Relaxed crystal structures

ZrW31 (Fm-3m), relaxed in r2SCAN:
{"group": "Fm-3m", "cell": {"a": 12.709}, "sites": [["Zr", "4a", 0, 0, 0], ["W", "4b", 0.5, 0.5, 0.5], ["W", "8c", 0.25, 0.25, 0.25], ["W", "24d", 0, 0.25, 0.25], ["W", "24e", 0.251, 0, 0], ["W", "32f", 0.127, 0.127, 0.127], ["W", "32f", 0.3755, 0.3755, 0.3755]]}

BaW31 (Fm-3m), relaxed in r2SCAN:
{"group": "Fm-3m", "cell": {"a": 12.744}, "sites": [["Ba", "4a", 0, 0, 0], ["W", "4b", 0.5, 0.5, 0.5], ["W", "8c", 0.25, 0.25, 0.25], ["W", "24d", 0, 0.25, 0.25], ["W", "24e", 0.2559, 0, 0], ["W", "32f", 0.1267, 0.1267, 0.1267], ["W", "32f", 0.3751, 0.3751, 0.3751]]}

CaW31 (Fm-3m), no spin, relaxed in r2SCAN:
{"group": "Fm-3m", "cell": {"a": 12.717}, "sites": [["Ca", "4a", 0, 0, 0], ["W", "4b", 0.5, 0.5, 0.5], ["W", "8c", 0.25, 0.25, 0.25], ["W", "24d", 0, 0.25, 0.25], ["W", "24e", 0.2505, 0, 0], ["W", "32f", 0.128, 0.128, 0.128], ["W", "32f", 0.3759, 0.3759, 0.3759]]}

RbW31 (Fm-3m), no spin, relaxed in r2SCAN:
{"group": "Fm-3m", "cell": {"a": 12.734}, "sites": [["Rb", "4a", 0, 0, 0], ["W", "4b", 0.5, 0.5, 0.5], ["W", "8c", 0.25, 0.25, 0.25], ["W", "24d", 0, 0.25, 0.25], ["W", "24e", 0.254, 0, 0], ["W", "32f", 0.1277, 0.1277, 0.1277], ["W", "32f", 0.3756, 0.3756, 0.3756]]}

BaW31 (Fm-3m), relaxed in PBEsol:
{"group": "Fm-3m", "cell": {"a": 12.68}, "sites": [["Ba", "4a", 0, 0, 0], ["W", "4b", 0.5, 0.5, 0.5], ["W", "8c", 0.25, 0.25, 0.25], ["W", "24d", 0, 0.25, 0.25], ["W", "24e", 0.256, 0, 0], ["W", "32f", 0.1263, 0.1263, 0.1263], ["W", "32f", 0.3749, 0.3749, 0.3749]]}

W31Ru (Fm-3m), relaxed in r2SCAN:
{"group": "Fm-3m", "cell": {"a": 12.659}, "sites": [["W", "4a", 0, 0, 0], ["W", "8c", 0.25, 0.25, 0.25], ["W", "24d", 0, 0.25, 0.25], ["W", "24e", 0.2517, 0, 0], ["W", "32f", 0.125, 0.125, 0.125], ["W", "32f", 0.3747, 0.3747, 0.3747], ["Ru", "4b", 0.5, 0.5, 0.5]]}

W31Ru (Fm-3m), no spin, relaxed in r2SCAN:
{"group": "Fm-3m", "cell": {"a": 12.657}, "sites": [["W", "4a", 0, 0, 0], ["W", "8c", 0.25, 0.25, 0.25], ["W", "24d", 0, 0.25, 0.25], ["W", "24e", 0.2517, 0, 0], ["W", "32f", 0.1251, 0.1251, 0.1251], ["W", "32f", 0.3747, 0.3747, 0.3747], ["Ru", "4b", 0.5, 0.5, 0.5]]}

W31Pd (Fm-3m), relaxed in r2SCAN:
{"group": "Fm-3m", "cell": {"a": 12.668}, "sites": [["W", "4a", 0, 0, 0], ["W", "8c", 0.25, 0.25, 0.25], ["W", "24d", 0, 0.25, 0.25], ["W", "24e", 0.2526, 0, 0], ["W", "32f", 0.1247, 0.1247, 0.1247], ["W", "32f", 0.3737, 0.3737, 0.3737], ["Pd", "4b", 0.5, 0.5, 0.5]]}

SrW31 (Fm-3m), relaxed in r2SCAN:
{"group": "Fm-3m", "cell": {"a": 12.747}, "sites": [["Sr", "4a", 0, 0, 0], ["W", "4b", 0.5, 0.5, 0.5], ["W", "8c", 0.25, 0.25, 0.25], ["W", "24d", 0, 0.25, 0.25], ["W", "24e", 0.2527, 0, 0], ["W", "32f", 0.1287, 0.1287, 0.1287], ["W", "32f", 0.3759, 0.3759, 0.3759]]}

W31Rh (Fm-3m), relaxed in r2SCAN:
{"group": "Fm-3m", "cell": {"a": 12.659}, "sites": [["W", "4a", 0, 0, 0], ["W", "8c", 0.25, 0.25, 0.25], ["W", "24d", 0, 0.25, 0.25], ["W", "24e", 0.2527, 0, 0], ["W", "32f", 0.1249, 0.1249, 0.1249], ["W", "32f", 0.3741, 0.3741, 0.3741], ["Rh", "4b", 0.5, 0.5, 0.5]]}

W31Mo (Fm-3m), relaxed in r2SCAN:
{"group": "Fm-3m", "cell": {"a": 12.671}, "sites": [["W", "4a", 0, 0, 0], ["W", "8c", 0.25, 0.25, 0.25], ["W", "24d", 0, 0.25, 0.25], ["W", "24e", 0.25, 0, 0], ["W", "32f", 0.125, 0.125, 0.125], ["W", "32f", 0.3751, 0.3751, 0.3751], ["Mo", "4b", 0.5, 0.5, 0.5]]}

TaW31 (Fm-3m), relaxed in r2SCAN:
{"group": "Fm-3m", "cell": {"a": 12.686}, "sites": [["Ta", "4a", 0, 0, 0], ["W", "4b", 0.5, 0.5, 0.5], ["W", "8c", 0.25, 0.25, 0.25], ["W", "24d", 0, 0.25, 0.25], ["W", "24e", 0.2503, 0, 0], ["W", "32f", 0.1258, 0.1258, 0.1258], ["W", "32f", 0.3752, 0.3752, 0.3752]]}

HfW31 (Fm-3m), relaxed in r2SCAN:
{"group": "Fm-3m", "cell": {"a": 12.703}, "sites": [["Hf", "4a", 0, 0, 0], ["W", "4b", 0.5, 0.5, 0.5], ["W", "8c", 0.25, 0.25, 0.25], ["W", "24d", 0, 0.25, 0.25], ["W", "24e", 0.2505, 0, 0], ["W", "32f", 0.1269, 0.1269, 0.1269], ["W", "32f", 0.3755, 0.3755, 0.3755]]}

KW31 (Fm-3m), no spin, relaxed in r2SCAN:
{"group": "Fm-3m", "cell": {"a": 12.724}, "sites": [["K", "4a", 0, 0, 0], ["W", "4b", 0.5, 0.5, 0.5], ["W", "8c", 0.25, 0.25, 0.25], ["W", "24d", 0, 0.25, 0.25], ["W", "24e", 0.2518, 0, 0], ["W", "32f", 0.128, 0.128, 0.128], ["W", "32f", 0.3758, 0.3758, 0.3758]]}
